Relaxed point defects in SiO2 (C2/c)

Each is one defect in a periodic cell, named by the atoms that it adds and removes. Nearby atoms may have rearranged, and its site needn't be the most stable one. Unless it was free, the lattice is the bulk crystal's, which may come from another functional.

One interstitial Cu atom (CuO84Si42, charge +3), loosely relaxed in r2SCAN:
127
Lattice="3.1817 0 -9.7489 -11.2822 0 -0.146 -5.6411 12.9005 -0.073" pbc="T T T"
O -8.129 4.278 -9.867
O -2.373 8.642 -9.819
O -9.383 10.61 -9.526
O 1.773 2.002 -9.407
O -3.581 6.38 -9.416
Si -4.043 4.882 -9.324
Si -9.98 9.123 -9.304
Si 1.22 0.486 -9.164
O -5.698 0.122 -9.051
O 0.012 4.363 -9.036
O -5.714 8.632 -9.013
Si -8.323 11.661 -8.894
Si -8.577 3.077 -8.844
Si -2.523 7.454 -8.786
O -3.048 3.793 -8.696
O -8.825 8.12 -8.737
O -7.056 2.356 -8.64
O -1.122 6.688 -8.609
O -6.917 10.93 -8.611
O -3.214 12.468 -8.645
O -5.443 4.828 -8.414
O -11.142 9.21 -8.183
O 0.057 0.578 -8.056
Si -6.001 1.235 -7.933
Si -0.239 5.528 -7.924
Si -5.956 9.824 -7.937
O -4.664 2.062 -7.612
O -10.116 6.133 -7.593
Si -8.838 7.092 -7.475
O -4.562 10.505 -7.524
O -8.928 12.16 -7.473
Si -3.264 2.84 -7.373
O -9.026 3.553 -7.397
O -7.509 6.165 -7.448
O -3.101 7.942 -7.365
O -13.226 10.571 -7.401
Si -3.278 11.448 -7.373
O -2.054 1.827 -7.181
Si -6.113 5.512 -7.023
Si -11.87 9.872 -6.906
Si -0.635 1.201 -6.745
O -0.997 4.887 -6.657
O -6.711 0.662 -6.638
O -6.609 9.177 -6.614
O -5.103 6.597 -6.43
O -10.924 10.992 -6.233
O -14.659 12.417 -6.21
O 0.274 2.343 -6.061
O -3.345 3.873 -6.125
O -8.901 8.007 -6.139
O -6.331 4.306 -5.961
Si -3.755 7.392 -5.988
Si -9.466 11.651 -6.027
Si -9.592 3.055 -5.949
O -12.174 8.717 -5.807
O -0.855 0.03 -5.655
Si -7.901 0.528 -5.536
Si -2.158 4.845 -5.535
Si -7.821 9.073 -5.549
O -8.457 10.55 -5.41
O -8.517 2.009 -5.338
O -2.741 6.332 -5.308
O -4.093 8.58 -4.963
O -9.629 12.897 -5.041
O -9.772 4.274 -4.934
O -11.02 6.593 -4.672
O -5.208 2.29 -4.612
Si -5.818 3.773 -4.52
O -5.275 10.922 -4.542
Si -11.607 8.081 -4.434
Si -5.887 12.397 -4.337
O -1.59 4.24 -4.155
O -12.931 12.86 -4.234
O -7.285 8.522 -4.13
Si -4.182 1.215 -3.956
Si -9.997 5.548 -3.983
O -10.441 9.057 -3.851
Si -4.249 9.82 -3.946
O -14.097 10.528 -3.851
O -4.784 4.827 -3.846
O 0.895 0.545 -3.693
O -2.75 1.926 -3.736
O -8.566 6.24 -3.722
O -7.102 3.666 -3.5
O -12.771 7.979 -3.315
Si -13.181 11.662 -3.157
O -7.051 12.326 -3.221
Si -1.87 3.086 -3.056
Si -7.597 7.346 -3.057
O -11.786 11.016 -2.701
O -6.231 6.626 -2.606
Si -10.496 10.069 -2.577
O -4.754 0.708 -2.532
Si -10.495 1.505 -2.538
O -0.469 2.475 -2.528
O -10.597 5.069 -2.542
Si -4.891 5.761 -2.515
O -4.829 9.338 -2.513
O -9.162 10.951 -2.493
O -3.617 6.708 -2.339
O -9.18 2.494 -2.195
Si -7.629 3.039 -2.15
Si -13.519 7.381 -2.023
Si -7.806 11.632 -1.977
O -13.891 12.344 -1.874
O -2.621 3.737 -1.79
O -8.269 7.977 -1.737
O -6.741 1.953 -1.415
O -12.631 6.242 -1.285
O -10.588 9.109 -1.263
O -6.849 10.526 -1.303
O -10.566 0.547 -1.24
O -4.978 4.729 -1.235
Si -5.332 1.185 -1.106
Si -11.188 5.586 -1.132
Si -5.399 9.856 -1.091
O -7.852 4.287 -1.015
O -13.762 8.565 -0.947
O -8.148 12.771 -0.869
Si -15.067 12.405 -0.772
Si -3.773 3.762 -0.663
Si -9.471 8.085 -0.667
O -15.671 10.936 -0.584
O -10.107 6.597 -0.488
O -4.333 2.266 -0.434
O -11.279 12.886 -0.163
Cu -9.304 3.425 -0.128

One interstitial Cu atom (CuO84Si42, charge -1), loosely relaxed in r2SCAN:
127
Lattice="3.1817 0 -9.7489 -11.2822 0 -0.146 -5.6411 12.9005 -0.073" pbc="T T T"
Cu -5.869 2.827 -9.865
O -8.155 4.293 -9.811
O -2.434 8.613 -9.779
O -9.332 10.612 -9.552
O 1.848 2.005 -9.366
Si -4.316 4.778 -9.425
O -3.68 6.304 -9.288
Si -9.932 9.13 -9.332
Si 1.278 0.511 -9.136
O -5.686 8.668 -9.055
O -5.756 0.045 -8.965
O 0.025 4.388 -9.008
Si -8.304 11.7 -8.924
Si -8.486 3.089 -8.787
Si -2.644 7.38 -8.758
O -3.175 3.772 -8.733
O -8.783 8.136 -8.737
O -6.879 10.971 -8.672
O -1.194 6.692 -8.552
O -3.182 12.444 -8.629
O -7.116 2.303 -8.346
O -5.515 4.917 -8.278
O -11.118 9.213 -8.24
O 0.119 0.583 -8.018
Si -5.953 9.847 -7.975
Si -5.984 1.212 -7.85
Si -0.265 5.551 -7.91
O -10.164 6.231 -7.598
O -4.556 10.51 -7.528
O -8.888 12.162 -7.485
O -4.608 1.928 -7.418
Si -3.28 2.849 -7.409
O -9.128 3.627 -7.418
Si -8.856 7.138 -7.447
O -13.206 10.519 -7.395
Si -3.246 11.42 -7.361
O -7.554 6.218 -7.298
O -3.174 7.956 -7.332
O -1.995 1.889 -7.232
Si -6.136 5.526 -6.927
Si -11.822 9.839 -6.936
Si -0.628 1.212 -6.734
O -6.643 9.205 -6.669
O -6.603 0.492 -6.555
O -0.957 4.888 -6.616
O -10.868 10.937 -6.252
O -5.195 6.65 -6.246
O -8.965 8.122 -6.157
O -14.615 12.355 -6.184
O -3.312 3.859 -6.131
O 0.29 2.306 -5.988
Si -9.568 3.051 -5.965
Si -3.792 7.388 -5.951
Si -9.447 11.672 -6.044
O -6.374 4.329 -5.861
O -12.101 8.665 -5.846
O -0.907 0.01 -5.677
Si -7.823 9.122 -5.561
Si -7.85 0.49 -5.53
O -8.461 1.975 -5.501
Si -2.158 4.837 -5.533
O -8.416 10.611 -5.384
O -2.742 6.327 -5.321
O -4.012 0.006 -4.979
O -9.753 4.276 -4.96
O -4.046 8.589 -4.908
O -10.955 6.58 -4.625
O -5.36 10.845 -4.566
O -5.271 2.283 -4.541
Si -11.543 8.069 -4.452
Si -5.932 3.762 -4.398
Si -5.964 12.329 -4.358
O -7.287 8.534 -4.16
O -12.953 12.846 -4.187
O -1.595 4.263 -4.134
Si -4.203 1.229 -3.953
Si -9.921 5.514 -3.963
O -10.401 9.081 -3.875
Si -4.296 9.816 -3.903
O -2.77 1.962 -3.792
O -4.774 4.775 -3.807
O -8.504 6.256 -3.786
O -14.172 10.565 -3.782
O 0.846 0.4 -3.726
O -7.184 3.705 -3.439
O -12.716 8.012 -3.342
O -7.133 12.277 -3.244
Si -1.855 3.068 -3.066
Si -7.538 7.33 -3.08
Si -13.204 11.665 -3.109
O -9.105 2.369 -2.803
Si -10.421 1.495 -2.66
O -6.103 6.739 -2.685
O -11.809 10.967 -2.708
O -0.473 2.393 -2.611
Si -10.506 10.042 -2.568
O -4.632 0.659 -2.499
O -10.505 5.036 -2.525
Si -4.84 5.764 -2.522
O -4.871 9.329 -2.475
O -3.526 6.696 -2.405
O -9.197 10.944 -2.401
Si -13.435 7.356 -2.057
Si -7.821 3.144 -1.957
Si -7.824 11.635 -1.943
O -2.552 3.69 -1.754
O -8.24 7.958 -1.771
O -13.842 12.31 -1.781
O -6.604 2.048 -1.634
O -10.497 0.594 -1.286
O -7.622 4.749 -1.314
O -12.516 6.237 -1.347
O -10.584 9.039 -1.289
O -6.88 10.523 -1.263
O -4.845 4.812 -1.209
Si -5.329 1.253 -1.148
Si -11.093 5.518 -1.098
O -13.697 8.536 -0.968
Si -5.437 9.834 -1.047
O -8.097 12.793 -0.84
Si -9.43 8.049 -0.687
Si -15.071 12.426 -0.742
Si -3.729 3.78 -0.646
O -15.71 10.95 -0.592
O -10.06 6.583 -0.456
O -4.293 2.284 -0.421
O -5.646 0.04 -0.107

One interstitial Cu atom (CuO84Si42, atomic moments summing to 0.6 μB), loosely relaxed in r2SCAN:
127
Lattice="3.1817 0 -9.7489 -11.2822 0 -0.146 -5.6411 12.9005 -0.073" pbc="T T T"
O -8.109 4.29 -9.868
Cu -4.564 1.578 -9.739
O -9.328 10.622 -9.561
O 1.85 2.028 -9.387
O -3.68 6.257 -9.432
Si -4.317 4.786 -9.287
Si -9.942 9.142 -9.346
Si 1.282 0.535 -9.157
O -5.673 8.669 -9.078
O 0.003 4.407 -9.034
Si -8.283 11.681 -8.93
O -11.54 12.728 -8.925
Si -8.415 3.086 -8.834
Si -2.67 7.361 -8.819
O -8.79 8.149 -8.753
O -3.242 3.718 -8.666
O -6.855 10.973 -8.7
O -3.204 12.441 -8.655
O -1.226 6.677 -8.606
O -7.075 2.319 -8.426
O -11.132 9.225 -8.258
O -5.539 4.887 -8.243
O 0.106 0.609 -8.048
Si -5.935 9.847 -7.993
Si -5.968 1.246 -7.91
Si -0.275 5.568 -7.932
O -10.184 6.254 -7.617
O -9.065 3.631 -7.451
Si -8.873 7.159 -7.463
O -4.551 10.509 -7.523
O -8.861 12.182 -7.506
O -3.233 7.887 -7.399
O -13.223 10.531 -7.396
Si -3.253 11.444 -7.368
Si -3.299 2.827 -7.292
O -7.573 6.231 -7.316
O -4.631 1.931 -7.181
O -1.99 1.904 -7.205
Si -11.828 9.867 -6.955
Si -6.176 5.541 -6.915
Si -0.602 1.237 -6.745
O -6.647 9.204 -6.7
O -6.635 0.571 -6.57
O -0.972 4.917 -6.637
O -10.861 10.961 -6.278
O -5.211 6.638 -6.237
O -8.972 8.137 -6.168
O -14.633 12.398 -6.201
O -3.307 3.899 -6.073
Si -9.439 11.688 -6.07
O 0.313 2.351 -6.033
Si -9.54 3.082 -6.004
Si -3.807 7.391 -5.971
O -12.116 8.689 -5.869
O -6.415 4.343 -5.849
O -0.87 0.052 -5.67
Si -7.821 9.137 -5.59
Si -7.858 0.525 -5.542
Si -2.135 4.881 -5.517
O -8.482 2.013 -5.411
O -8.407 10.628 -5.405
O -2.739 6.362 -5.315
O -3.995 0.029 -5.006
O -9.73 4.302 -4.984
O -4.05 8.621 -4.966
O -10.968 6.61 -4.653
O -5.359 10.881 -4.57
O -5.274 2.315 -4.483
Si -11.568 8.096 -4.471
Si -5.874 3.808 -4.43
Si -5.944 12.368 -4.351
O -7.262 8.538 -4.198
O -13 12.871 -4.174
O -1.553 4.298 -4.128
Si -4.164 1.251 -3.991
Si -9.935 5.546 -3.998
O -10.433 9.112 -3.887
Si -4.315 9.821 -3.93
O -2.741 1.994 -3.821
O -4.753 4.833 -3.836
O -8.509 6.27 -3.796
O -14.202 10.567 -3.758
O 0.861 0.447 -3.686
O -7.127 3.799 -3.41
O -12.75 8.017 -3.371
O -7.126 12.321 -3.249
Si -1.834 3.098 -3.074
Si -7.553 7.365 -3.11
Si -13.243 11.68 -3.1
O -11.835 11.005 -2.7
Si -10.46 1.471 -2.57
O -0.459 2.426 -2.581
O -10.49 5.046 -2.559
O -6.174 6.678 -2.645
Si -10.528 10.076 -2.583
O -4.612 0.682 -2.538
O -9.12 2.363 -2.51
Si -4.851 5.781 -2.52
O -4.934 9.272 -2.54
O -3.55 6.704 -2.357
O -9.222 10.991 -2.437
Si -7.745 3.099 -2.111
Si -13.435 7.37 -2.065
Si -7.841 11.661 -1.967
O -2.578 3.715 -1.785
O -8.256 8.002 -1.81
O -13.892 12.317 -1.756
O -6.636 1.986 -1.602
O -12.501 6.249 -1.376
O -10.593 9.074 -1.3
O -6.918 10.523 -1.306
O -10.558 0.539 -1.237
Si -5.248 1.215 -1.167
O -4.919 4.762 -1.248
Si -11.077 5.526 -1.128
Si -5.494 9.792 -1.115
O -7.98 4.254 -0.99
O -13.698 8.55 -0.983
O -8.117 12.82 -0.861
Si -3.737 3.798 -0.667
Si -9.439 8.078 -0.713
O -15.739 10.861 -0.656
Si -15.139 12.349 -0.703
O -10.038 6.596 -0.493
O -4.31 2.301 -0.436
O -5.627 0.026 -0.139
O -5.682 8.571 -0.1

One interstitial Cu atom (CuO84Si42, charge +2, atomic moments summing to 1 μB), loosely relaxed in r2SCAN:
127
Lattice="3.1817 0 -9.7489 -11.2822 0 -0.146 -5.6411 12.9005 -0.073" pbc="T T T"
O -8.132 4.277 -9.867
O -9.388 10.615 -9.524
O 1.772 1.999 -9.399
O -3.589 6.384 -9.411
Si -4.048 4.888 -9.32
Si -9.987 9.133 -9.299
Si 1.22 0.481 -9.159
O -5.698 0.128 -9.057
O 0.014 4.362 -9.036
O -5.706 8.628 -9.018
Si -8.327 11.658 -8.886
Si -8.578 3.076 -8.839
Si -2.528 7.458 -8.783
O -7.053 2.356 -8.655
O -3.051 3.798 -8.695
O -8.827 8.124 -8.74
O -1.131 6.68 -8.616
O -6.917 10.924 -8.621
O -3.212 12.465 -8.642
O -5.459 4.804 -8.422
O -11.148 9.197 -8.177
O 0.058 0.576 -8.051
Si -6.004 1.235 -7.934
Si -0.241 5.531 -7.926
Si -5.959 9.821 -7.943
O -4.666 2.066 -7.616
O -10.117 6.137 -7.596
Si -8.838 7.1 -7.477
O -4.563 10.506 -7.529
O -8.918 12.178 -7.47
Si -3.265 2.841 -7.374
O -9.026 3.556 -7.394
O -7.511 6.165 -7.449
O -3.096 7.951 -7.362
O -13.223 10.571 -7.391
Si -3.276 11.443 -7.37
O -2.049 1.836 -7.183
Si -6.112 5.511 -7.029
Si -11.861 9.869 -6.899
Si -0.635 1.199 -6.741
O -0.995 4.889 -6.658
O -6.709 0.663 -6.639
O -6.605 9.163 -6.624
O -5.098 6.591 -6.439
O -10.919 10.987 -6.227
O -14.658 12.419 -6.211
O 0.276 2.343 -6.062
O -3.343 3.874 -6.126
O -8.9 8.011 -6.141
O -6.334 4.308 -5.961
Si -3.756 7.396 -5.994
Si -9.461 11.651 -6.037
Si -9.591 3.053 -5.946
O -12.176 8.71 -5.803
O -0.857 0.036 -5.646
Si -7.815 9.082 -5.557
Si -7.898 0.527 -5.537
Si -2.158 4.85 -5.536
O -8.449 10.556 -5.414
O -8.518 2.007 -5.334
O -2.745 6.333 -5.31
O -4.094 8.579 -4.962
O -9.628 12.898 -5.044
O -9.775 4.271 -4.929
O -11.018 6.594 -4.663
O -5.211 2.291 -4.612
Si -5.822 3.773 -4.52
O -5.278 10.92 -4.544
Si -11.608 8.084 -4.43
Si -5.892 12.39 -4.331
O -1.59 4.242 -4.155
O -12.928 12.861 -4.235
O -7.284 8.518 -4.139
Si -4.183 1.213 -3.96
Si -9.997 5.549 -3.978
O -10.437 9.058 -3.85
Si -4.254 9.821 -3.943
O -14.101 10.532 -3.854
O -4.784 4.824 -3.847
O 0.897 0.542 -3.691
O -2.756 1.934 -3.741
O -8.563 6.235 -3.723
O -7.106 3.663 -3.501
O -12.77 7.983 -3.309
Si -13.181 11.659 -3.162
O -7.053 12.338 -3.214
Si -1.871 3.085 -3.058
Si -7.597 7.348 -3.062
O -11.785 11.015 -2.703
O -6.231 6.624 -2.612
Si -10.495 10.066 -2.576
O -4.752 0.71 -2.532
Si -10.495 1.5 -2.537
O -0.47 2.471 -2.531
O -10.597 5.063 -2.538
Si -4.89 5.762 -2.518
O -4.823 9.331 -2.511
O -9.161 10.951 -2.485
O -3.613 6.703 -2.34
O -9.184 2.493 -2.171
Si -7.627 3.038 -2.15
Si -13.52 7.388 -2.02
Si -7.801 11.631 -1.974
O -13.891 12.346 -1.879
O -2.615 3.734 -1.787
O -8.269 7.976 -1.745
O -6.738 1.953 -1.415
O -12.632 6.245 -1.284
O -10.586 9.107 -1.261
O -6.846 10.53 -1.295
O -10.568 0.54 -1.24
O -4.975 4.728 -1.24
Si -5.329 1.181 -1.105
Si -11.19 5.592 -1.134
Si -5.399 9.853 -1.096
O -7.852 4.286 -1.012
O -13.767 8.565 -0.939
O -8.147 12.774 -0.866
Si -15.064 12.398 -0.775
Si -3.772 3.763 -0.663
Si -9.466 8.085 -0.671
O -15.67 10.932 -0.583
O -10.106 6.597 -0.492
O -4.333 2.267 -0.434
O -11.277 12.885 -0.162
Cu -9.312 3.44 -0.139
O -5.557 8.641 -0.072

One interstitial Cu atom (CuO168Si84, charge +1), relaxed in r2SCAN:
253
Lattice="-8.8228 -4.3002 9.6759 -11.2822 8.6004 -0.146 -2.4594 -12.9005 -9.8219" pbc="T T T"
O -14.455 -4.785 -8.815
O -8.816 -9.067 -8.719
O -5.506 -12.29 -8.177
O -11.155 -8.011 -8.228
Si -6.077 -7.343 -7.873
Si -14.546 -5.772 -7.523
Si -8.905 -10.07 -7.436
O -3.211 -9.336 -7.423
O -13.246 -6.698 -7.385
O -8.959 -5.012 -7.436
O -7.582 -10.967 -7.297
Si -6.19 -11.651 -6.867
Si -11.859 -7.366 -6.934
O -12.281 -3.72 -6.749
O -6.682 -8.012 -6.576
O -5.229 -10.531 -6.217
O -10.932 -6.253 -6.234
O -14.617 -4.782 -6.231
O -9.004 -9.094 -6.131
Si -3.801 -9.821 -5.975
Si -9.517 -5.518 -6.001
O -12.116 -8.554 -5.858
O -6.454 -12.823 -5.777
O -6.47 -4.252 -5.781
O -12.113 0.057 -5.842
Si -13.464 -3.785 -5.648
Si -7.897 -8.075 -5.507
O -14.055 -2.29 -5.476
O -8.475 -6.582 -5.365
O -15.334 -8.61 -5.075
O -4.02 -8.577 -4.987
O -9.717 -4.296 -4.992
O -16.59 -6.309 -4.71
O -10.928 -10.618 -4.64
O -5.299 -6.31 -4.583
O -10.96 -2.008 -4.633
Si -11.528 -9.13 -4.476
Si -17.185 -4.82 -4.527
Si -5.907 -4.827 -4.378
Si -11.552 -0.522 -4.441
O -12.903 -4.369 -4.253
Si -9.84 -11.671 -4.075
O -7.276 -8.631 -4.134
Si -15.551 -7.376 -4.074
Si -9.921 -3.066 -3.984
O -10.393 -8.13 -3.869
Si -4.256 -7.375 -3.942
O -16.035 -3.82 -3.941
O -10.404 0.481 -3.863
O -8.434 -10.933 -3.815
O -14.124 -6.656 -3.843
O -4.766 -3.818 -3.796
O -8.492 -2.352 -3.758
O -2.837 -6.647 -3.705
O -12.726 -9.194 -3.389
O -7.097 -13.481 -3.291
O -7.098 -4.905 -3.292
O -12.739 -0.586 -3.349
Si -13.176 -5.545 -3.165
Si -7.509 -9.839 -3.08
Si -7.544 -1.243 -3.078
Si -1.894 -5.543 -3.01
O -11.791 -6.233 -2.717
O -11.793 2.38 -2.703
O -10.354 -12.219 -2.635
O -6.127 -10.516 -2.635
O -16.113 -7.881 -2.638
Si -10.48 -7.144 -2.573
O -10.492 -3.575 -2.56
Si -16.107 -2.842 -2.642
O -6.154 -1.921 -2.635
Si -10.488 1.46 -2.565
O -14.774 -10.578 -2.48
O -4.831 -7.888 -2.52
Si -4.847 -2.839 -2.496
O -14.805 -1.921 -2.507
O -9.177 -14.816 -2.435
O -9.172 -6.234 -2.432
O -3.539 -1.92 -2.36
O -9.187 2.386 -2.436
Si -13.399 -9.85 -2.102
Si -19.07 -5.537 -2.138
Si -7.782 -5.557 -1.988
Si -13.425 -1.238 -2.046
Si -7.801 3.055 -1.982
O -13.862 -4.902 -1.858
Si -2.148 -1.25 -1.914
O -8.209 -9.203 -1.781
O -8.232 -0.596 -1.774
O -2.59 -4.892 -1.717
O -12.35 -10.977 -1.494
O -18.117 -6.642 -1.459
O -16.196 -3.829 -1.352
O -12.483 -2.349 -1.362
O -10.556 -8.146 -1.285
O -6.832 -6.671 -1.321
O -10.564 0.478 -1.27
O -6.867 1.938 -1.297
Si -10.884 -11.71 -1.225
Si -16.699 -7.369 -1.219
O -4.926 -3.83 -1.207
O -1.201 -2.357 -1.23
Si -5.405 -7.39 -1.086
Si -11.061 -3.073 -1.131
Si -5.454 1.197 -1.077
Si -11.06 5.516 -1.145
O -13.661 -8.73 -0.964
O -13.708 -0.067 -0.959
O -8.073 -12.968 -0.896
O -8.068 -4.39 -0.899
O -8.069 4.228 -0.892
Si -15.14 -13.452 -0.754
Si -20.694 -9.138 -0.85
Si -15.048 -4.83 -0.763
O -2.424 -0.066 -0.834
Si -9.385 -9.113 -0.689
Si -9.42 -0.528 -0.68
O -15.649 -6.317 -0.573
Si -3.778 -4.834 -0.624
O -9.952 -10.624 -0.508
O -10.02 -2.013 -0.489
O -10.019 6.584 -0.507
O -4.373 -6.322 -0.441
O -4.425 2.267 -0.413
O -11.224 -12.928 -0.191
O -16.935 -8.592 -0.202
O -16.911 -0.018 -0.223
O -11.284 -4.31 -0.134
O -5.653 -0.032 -0.077
O -11.274 4.29 -0.132
O -12.513 -15.204 0.213
Cu -12.97 -11.695 0.223
O -18.205 -10.89 0.155
O -12.524 -6.618 0.228
O -18.177 -2.302 0.158
O -12.541 2.001 0.237
O -6.903 -2.321 0.292
Si -13.132 -8.092 0.427
Si -18.783 -3.783 0.354
Si -13.141 0.517 0.434
O -20.114 -8.568 0.548
Si -7.504 -3.803 0.493
Si -7.515 4.821 0.499
O -14.487 -4.249 0.634
Si -1.857 0.513 0.558
O -14.491 4.344 0.624
O -14.613 -12.845 0.689
O -8.848 -8.541 0.713
O -8.862 0.053 0.72
Si -11.436 -14.183 0.847
Si -17.21 -9.799 0.811
Si -17.132 -1.237 0.796
O -21.297 -6.277 0.924
Si -11.496 -5.536 0.873
O -17.643 -4.792 0.938
Si -5.858 -1.263 0.926
Si -11.504 3.066 0.881
O -12.004 -9.125 1.021
O -15.712 -1.964 1.033
O -11.993 -0.483 1.025
O -15.788 -10.528 1.1
O -10.074 -6.262 1.105
O -6.357 -4.804 1.08
O -10.083 2.34 1.133
O -4.429 -1.972 1.157
O -19.986 -3.709 1.437
O -14.32 -8.031 1.516
O -14.328 0.583 1.527
Si -20.376 -7.396 1.638
O -8.69 -3.728 1.587
Si -14.766 -3.071 1.719
Si -9.13 -7.364 1.799
Si -3.487 -3.078 1.849
Si -9.139 1.226 1.808
O -19.003 -6.708 2.099
O -13.415 -11.018 2.152
Si -17.706 -5.776 2.233
O -13.38 -2.394 2.172
O -17.713 -0.736 2.222
O -7.744 1.905 2.244
O -13.392 6.214 2.16
Si -12.079 -10.067 2.345
O -7.746 -6.694 2.256
O -12.075 -5.043 2.3
Si -12.073 -1.475 2.312
O -12.084 3.569 2.308
O -16.396 -6.693 2.356
Si -6.434 -5.778 2.38
O -10.766 -2.395 2.442
O -6.421 -0.752 2.351
O -16.413 1.9 2.371
O -10.799 -11.018 2.462
Si -15.014 -7.369 2.817
Si -20.663 -3.068 2.751
Si -15.024 1.231 2.824
Si -9.379 -3.073 2.886
O -15.465 -3.72 3.017
O -15.46 4.878 3.005
O -9.843 -8.024 3.083
O -9.817 0.584 3.123
O -19.723 -1.946 3.412
O -14.066 -6.262 3.496
O -17.794 -4.796 3.527
O -14.082 2.341 3.51
O -12.173 -9.082 3.619
O -8.425 -1.965 3.562
O -12.148 -0.503 3.618
Si -12.647 -5.529 3.734
O -6.513 -4.79 3.671
Si -18.291 -1.23 3.652
Si -12.657 3.064 3.734
Si -6.994 -1.253 3.774
O -15.302 0.057 3.912
O -9.658 -4.245 3.976
Si -16.652 -3.785 4.113
Si -11.01 -8.075 4.197
Si -5.361 -3.789 4.247
Si -11.016 0.512 4.206
O -17.259 -2.302 4.294
O -11.609 -6.592 4.38
O -5.957 -2.303 4.438
O -11.619 1.999 4.381
O -12.862 -4.298 4.74
O -18.512 -0.002 4.66
O -7.187 0.005 4.747
O -14.138 -2.017 5.108
O -8.479 -6.306 5.185
Si -14.738 -0.533 5.3
Si -9.091 -4.825 5.371
O -16.092 -4.368 5.51
O -16.075 4.231 5.496
O -10.438 -8.666 5.58
O -10.479 -0.049 5.63
Si -18.725 1.223 5.674
Si -13.101 -3.079 5.754
O -13.582 0.462 5.894
O -17.294 1.938 5.907
O -7.957 -3.804 5.953
O -11.689 -2.342 6.035
O -15.918 -0.596 6.402
O -10.277 -4.897 6.464
Si -16.352 3.056 6.579
Si -10.738 -1.237 6.707
O -14.949 2.402 7.03
O -9.337 -1.899 7.144
O -19.303 0.722 7.102
O -13.688 -3.584 7.175
Si -13.665 1.459 7.171
Si -8.028 -2.831 7.252
O -17.047 3.701 7.879
O -11.427 -0.597 8.039
O -8.094 -3.82 8.545
O -13.779 0.486 8.478
